Relaxed surfaces of LiTiSiO4 (Pnma)

Miller indices refer to the conventional cell with roughly a = 10.2 Å, b = 5.8 Å, c = 4.8 Å. A slab's termination, or an adsorbate's site, needn't be the most stable one. Unless it was free, the lattice is the bulk crystal's, which may come from another functional.

A (010) slab (8 Li, 32 O, 8 Si and 8 Ti atoms), relaxed in r2SCAN:
56
Lattice="4.726 0 0 0 10.3146 0 0 0 26.4195" pbc="T T F"
Li 2.597 5.388 7.4
O 3.145 2.07 7.642
O 3.727 6.946 7.551
O 2.917 9.764 8.544
O 4.023 4.607 8.613
Si 2.495 1.018 8.662
Si 4.541 6.148 8.693
O 1.416 6.271 8.668
O 0.904 1.153 8.847
Ti 4.518 2.712 8.932
Ti 2.548 7.971 8.881
O 3.827 6.854 10.039
O 3.269 1.59 10.073
Li 4.707 0.089 10.317
Li 2.403 5.185 10.366
O 1.068 3.385 10.509
O 1.347 8.486 10.528
Ti 2.391 2.282 11.734
O 3.45 4.124 11.69
Si 0.327 4.191 11.74
Ti 4.719 7.462 11.748
Si 2.066 9.341 11.744
O 3.668 9.291 11.69
O 1.405 0.507 11.773
O 0.97 5.683 11.753
O 1.003 3.396 13.032
O 1.388 8.543 13.036
Li 0.006 0.019 13.194
Li 2.369 5.138 13.225
O 3.366 1.761 13.387
O 3.751 6.929 13.383
O 3.768 4.65 14.647
O 1.087 1.033 14.729
Si 2.69 0.966 14.679
Ti 0.028 2.875 14.685
Si 4.429 6.131 14.676
O 1.305 6.181 14.73
Ti 2.356 8.009 14.672
O 3.333 9.789 14.667
O 3.431 1.772 15.91
O 3.71 6.986 15.892
Li 2.344 5.068 16.102
Li 0.04 10.287 16.054
O 0.906 3.567 16.347
O 1.464 8.618 16.38
Ti 2.155 2.445 17.487
Ti 0.185 7.5 17.539
O 3.267 4.004 17.573
Si 2.178 9.324 17.726
O 1.66 0.55 17.806
Si 0.132 4.139 17.758
O 3.779 9.201 17.751
O 0.554 5.708 17.875
O 0.782 3.087 18.777
O 1.364 8.526 18.869
Li 0.234 10.084 19.02

A (010) slab (8 Li, 32 O, 8 Si and 8 Ti atoms), relaxed in r2SCAN with the first 22 atoms held:
56
Lattice="4.726 0 0 0 10.3146 0 0 0 26.2085" pbc="T T F"
O 1.448 0.524 11.745
Ti 2.403 2.312 11.745
O 3.399 4.146 11.745
Si 0.275 4.195 11.745
O 0.915 5.682 11.745
Ti 4.686 7.469 11.745
O 3.69 9.303 11.745
Si 2.088 9.353 11.745
O 0.988 3.375 12.999
O 1.375 8.532 12.999
Li 0 0 13.21
Li 2.363 5.157 13.21
O 3.351 1.782 13.421
O 3.738 6.939 13.421
O 1.036 1.011 14.675
Si 2.638 0.962 14.675
Ti 0.04 2.845 14.675
O 3.811 4.633 14.675
Si 4.451 6.119 14.675
O 1.327 6.169 14.675
Ti 2.323 8.003 14.675
O 3.278 9.79 14.675
Li 4.502 0.362 7.392
Li 2.587 5.519 7.392
O 3.302 1.875 7.531
O 3.787 7.033 7.531
O 3.981 4.66 8.508
O 3.107 9.817 8.508
Si 2.537 1.028 8.677
O 0.935 1.076 8.715
O 1.428 6.235 8.714
Si 4.551 6.186 8.677
Ti 4.547 2.848 8.907
Ti 2.543 8.005 8.907
O 3.264 1.669 10.038
O 3.825 6.827 10.037
Li 0.011 0.1 10.379
Li 2.351 5.256 10.378
O 1.003 3.396 10.486
O 1.36 8.553 10.486
O 3.382 1.803 15.885
O 3.707 6.961 15.885
Li 2.391 5.112 16.165
Li 4.697 10.27 16.164
O 0.978 3.464 16.338
O 1.385 8.621 16.338
Ti 2.198 2.397 17.541
Ti 0.165 7.555 17.541
O 3.362 3.919 17.626
O 3.726 9.076 17.626
O 1.753 0.556 17.702
Si 0.22 4.142 17.725
O 0.61 5.713 17.702
Si 2.142 9.299 17.725
O 0.976 3.19 18.776
O 1.387 8.348 18.776

A (101) slab (12 Li, 48 O, 12 Si and 12 Ti atoms, net moment 1.6 μB), relaxed in r2SCAN with the first 31 atoms held:
84
Lattice="5.8598 0 0 0 11.3457 0 0 0 27.6017" pbc="T T F"
O 4.395 1.351 11.646
O 3.141 7.866 11.659
O 5.649 7.866 11.659
Li 0 0 12.167
Li 2.93 0 12.167
Li 0 5.673 12.167
Li 2.93 5.673 12.167
O 0.211 3.48 12.675
O 2.719 3.48 12.675
O 1.465 9.995 12.687
Ti 4.395 2.603 13.315
O 4.395 10.266 13.265
Ti 4.395 8.243 13.389
O 4.395 6.161 13.53
Si 1.465 3.928 13.664
O 1.465 5.546 13.701
O 3.141 1.047 14.159
O 5.649 1.047 14.159
Si 1.465 9.372 14.164
Si 4.395 0.005 14.466
O 0.211 8.33 14.471
O 2.719 8.33 14.471
O 4.395 3.831 14.929
Si 4.395 5.449 14.966
O 1.465 3.216 15.1
Ti 1.465 1.134 15.241
Ti 1.465 6.774 15.315
O 1.465 10.457 15.365
O 4.395 10.728 15.943
O 3.141 5.897 15.955
O 5.649 5.897 15.955
O 4.395 3.33 7.546
Li 3.005 1.908 7.986
Li 5.784 1.908 7.986
Li 3.002 7.485 8.235
Li 5.788 7.485 8.235
O 1.465 0.841 8.372
O 0.112 5.525 8.403
O 2.818 5.525 8.403
Ti 4.395 4.483 8.814
O 4.395 0.912 8.999
Ti 4.395 10.24 9.188
Si 1.465 5.835 9.29
O 1.465 7.495 9.333
O 4.395 8.117 9.269
Si 1.465 0.072 9.762
O 3.148 3.051 9.898
O 5.641 3.051 9.898
O 0.262 10.289 10.045
O 2.668 10.289 10.045
Si 4.395 2.008 10.198
O 4.395 5.754 10.663
Si 4.395 7.35 10.707
O 1.465 5.171 10.755
Ti 1.465 3.108 10.957
Ti 1.465 8.749 11.007
O 1.465 1.06 11.061
Li 2.979 3.64 16.448
Li 5.81 3.64 16.448
Li 0 9.388 16.551
Li 2.93 9.388 16.551
O 0.205 1.479 16.892
O 2.725 1.479 16.892
O 1.465 7.959 16.987
Ti 4.395 0.56 17.705
Ti 4.395 6.285 17.698
O 4.395 8.198 17.739
Si 1.465 1.853 17.9
O 1.465 3.498 17.909
O 4.395 4.268 17.855
O 3.179 10.437 18.375
O 5.611 10.437 18.375
Si 1.465 7.355 18.495
O 0.259 6.254 18.763
O 2.671 6.254 18.763
O 4.395 1.893 18.99
Si 4.395 9.313 19.053
O 1.465 1.038 19.262
Si 4.395 3.505 19.317
Ti 1.465 10.472 19.314
Ti 1.465 4.637 19.393
O 1.465 8.593 19.527
O 3.016 3.928 20.104
O 5.773 3.928 20.104

A (121) slab (20 Li, 80 O, 20 Si and 20 Ti atoms), relaxed in r2SCAN:
140
Lattice="11.121 0 0 4.0167 10.6109 0 0 0 26.6297" pbc="T T F"
O 5.788 3.295 7.337
O 0.778 0.691 7.628
O 13.293 10.154 7.693
Si 13.106 5.524 7.766
O 5.949 0.641 7.853
O 8.332 8.006 7.964
Ti 9.634 9.398 8.136
Ti 7.069 4.285 8.261
O 13.567 7.139 8.278
O 11.142 8.32 8.265
Si 10.577 0.319 8.357
Si 5.528 2.105 8.421
Li 2.285 1.236 8.456
O 6.517 6.058 8.483
O 5.665 8.481 8.517
Li 8.054 0.951 8.573
Li 10.319 6.568 8.555
Li 4.363 6.682 8.566
O 3.267 4.79 8.73
O 11.71 5.13 8.747
Si 6.996 7.595 8.757
O 8.942 4.507 8.907
Ti 12.839 8.715 8.878
O 9.908 1.711 9.022
Ti 10.829 3.434 9.138
O 4.125 2.075 9.211
O 6.806 2.601 9.427
O 14.672 9.842 9.681
O 1.503 2.71 9.803
O 9.275 9.637 10.049
O 11.918 10.312 10.03
Ti 3.288 3.737 10.185
Ti 5.203 9.023 10.289
O 2.072 0.193 10.363
O 7.128 7.791 10.408
Si 9.032 5.024 10.488
O 9.622 6.529 10.486
O 4.373 7.12 10.501
O 12.847 7.774 10.804
Li 9.615 0.474 10.915
Li 4.031 0.575 10.898
Li 11.626 5.923 10.901
Si 10.581 10.22 10.894
Si 1.527 1.578 11.011
O 10.274 4.05 11.011
Li 6.055 6.13 11.038
O 7.635 4.79 11.244
O 4.973 3.94 11.312
O 2.49 5.268 11.27
Si 2.988 6.814 11.256
Ti 6.834 2.822 11.434
O 6.028 0.99 11.547
Ti 8.765 8.122 11.481
O 11.254 1.435 11.796
O 2.788 2.195 11.873
O 10.608 9.086 12.092
O 8.524 2.137 12.226
O 5.28 9.014 12.337
O 7.92 9.772 12.403
O 13.134 10.224 12.732
Ti 10.394 3.053 12.774
Ti 12.316 8.348 12.793
Si 5.013 4.415 12.902
O 11.456 6.445 12.882
O 3.061 7.253 12.866
O 5.572 5.939 12.952
O 8.833 7.126 13.217
Si 6.543 9.633 13.208
Li 5.557 0.001 13.315
Li 11.117 0 13.315
Li 7.565 5.306 13.315
Li 13.126 5.306 13.315
Si 8.587 0.979 13.422
O 6.297 3.486 13.413
O 3.674 4.167 13.748
O 9.559 4.673 13.678
Si 10.118 6.197 13.728
Ti 2.814 2.264 13.836
O 12.069 3.36 13.764
O 1.996 0.387 13.898
Ti 4.736 7.559 13.856
O 7.21 0.839 14.227
O 9.85 1.598 14.293
O 6.606 8.475 14.403
O 4.522 1.525 14.538
O 12.342 8.416 14.756
O 3.876 9.176 14.834
Ti 6.365 2.49 15.149
O 9.102 9.622 15.083
Ti 8.296 7.79 15.196
O 10.158 6.672 15.318
Si 12.142 3.798 15.374
O 12.64 5.344 15.36
O 7.495 5.822 15.386
Li 9.075 4.481 15.592
O 4.857 6.562 15.619
Si 13.603 9.034 15.618
Si 4.549 0.391 15.735
Li 3.505 4.687 15.73
Li 11.099 10.037 15.73
Li 5.515 10.139 15.714
O 2.284 2.837 15.826
O 10.757 3.492 16.129
O 5.508 4.083 16.144
Si 6.098 5.588 16.142
O 8.002 2.821 16.222
Ti 9.927 1.589 16.341
O 13.058 10.417 16.267
Ti 11.842 6.875 16.445
O 3.212 0.3 16.6
O 5.855 0.974 16.581
O 13.627 7.9 16.826
O 0.458 0.77 16.949
O 8.324 8.01 17.203
O 11.005 8.535 17.419
Ti 4.301 7.178 17.491
O 5.223 8.901 17.608
O 6.187 6.104 17.723
Ti 2.291 1.896 17.751
Si 8.135 3.017 17.874
O 3.42 5.482 17.883
O 11.863 5.822 17.899
O 9.465 2.131 18.114
Li 10.766 3.928 18.064
Li 4.811 4.043 18.075
O 8.613 4.553 18.148
Li 7.076 9.66 18.055
Si 9.602 8.507 18.209
Li 12.845 9.377 18.173
Si 4.553 10.293 18.272
O 3.988 2.291 18.364
O 1.563 3.472 18.352
Ti 8.061 6.327 18.368
Ti 5.496 1.213 18.494
O 6.798 2.604 18.666
O 9.182 9.97 18.777
O 1.838 0.457 18.937
Si 2.025 5.087 18.864
O 14.353 9.92 19.002
O 9.342 7.316 19.293

A (201) slab (12 Li, 48 O, 12 Si and 12 Ti atoms, net moment 0.5 μB), relaxed in r2SCAN with the first 38 atoms held:
84
Lattice="5.8598 0 0 0 13.9904 0 0 0 25.7434" pbc="T T F"
O 1.465 8 10.809
O 4.395 8.638 10.834
Ti 1.465 3.328 10.92
O 4.395 1.445 11.049
Li 0 0 11.13
Li 2.93 0 11.13
O 1.465 12.545 11.21
Ti 4.395 10.662 11.339
O 1.465 5.353 11.425
O 4.395 5.99 11.45
O 4.395 12.626 11.843
Si 4.395 7.519 11.982
O 0.211 10.413 12.396
O 2.719 10.413 12.396
Si 1.465 11.499 12.424
O 0.211 3.156 12.682
O 2.719 3.156 12.682
Ti 1.465 8.673 12.721
Li 0 5.399 12.872
Li 2.93 5.399 12.872
Ti 4.395 2.125 13.022
O 3.141 7.642 13.062
O 5.649 7.642 13.062
O 3.141 0.385 13.348
O 5.649 0.385 13.348
Si 4.395 13.289 13.319
Si 1.465 3.279 13.761
O 1.465 12.162 13.901
O 1.465 4.807 14.293
O 4.395 5.445 14.319
Ti 1.465 0.135 14.404
O 4.395 12.243 14.534
Li 0 10.797 14.614
Li 2.93 10.797 14.614
O 1.465 9.352 14.694
Ti 4.395 7.469 14.824
O 1.465 2.16 14.909
O 4.395 2.797 14.934
O 4.395 11.989 7.461
O 1.465 1.997 7.801
Li 2.992 3.185 7.76
Li 5.798 3.185 7.76
O 4.395 4.566 7.79
O 4.395 9.202 8.05
Ti 4.395 13.795 8.006
O 4.395 1.772 8.392
Si 4.395 10.711 8.473
O 0.265 13.671 8.828
O 2.665 13.671 8.828
Si 1.465 0.853 8.892
Ti 4.395 5.341 9.338
O 0.129 6.383 9.27
O 2.801 6.383 9.27
Li 3.146 8.378 9.33
Li 5.643 8.378 9.33
Ti 1.465 11.952 9.35
O 3.116 10.951 9.547
O 5.673 10.951 9.547
Si 4.395 2.507 9.861
O 3.14 3.568 9.898
O 5.65 3.568 9.898
Si 1.465 6.464 10.236
O 1.465 1.337 10.442
O 4.395 9.283 15.397
Si 4.395 4.332 15.519
O 0.245 7.161 15.844
O 2.685 7.161 15.844
Si 1.465 8.292 15.93
Ti 1.465 5.449 16.068
O 0.181 13.904 16.163
O 2.749 13.904 16.163
Li 0.213 2.373 16.439
Li 2.717 2.373 16.439
Ti 4.395 12.82 16.38
O 3.039 4.444 16.454
O 5.75 4.444 16.454
O 3.17 11.199 16.715
O 5.619 11.199 16.715
Si 4.395 9.939 17.011
Si 1.465 0.102 17.252
O 1.465 9.114 17.313
Ti 1.465 10.995 17.613
O 1.465 1.611 17.696
O 1.465 12.81 18.234
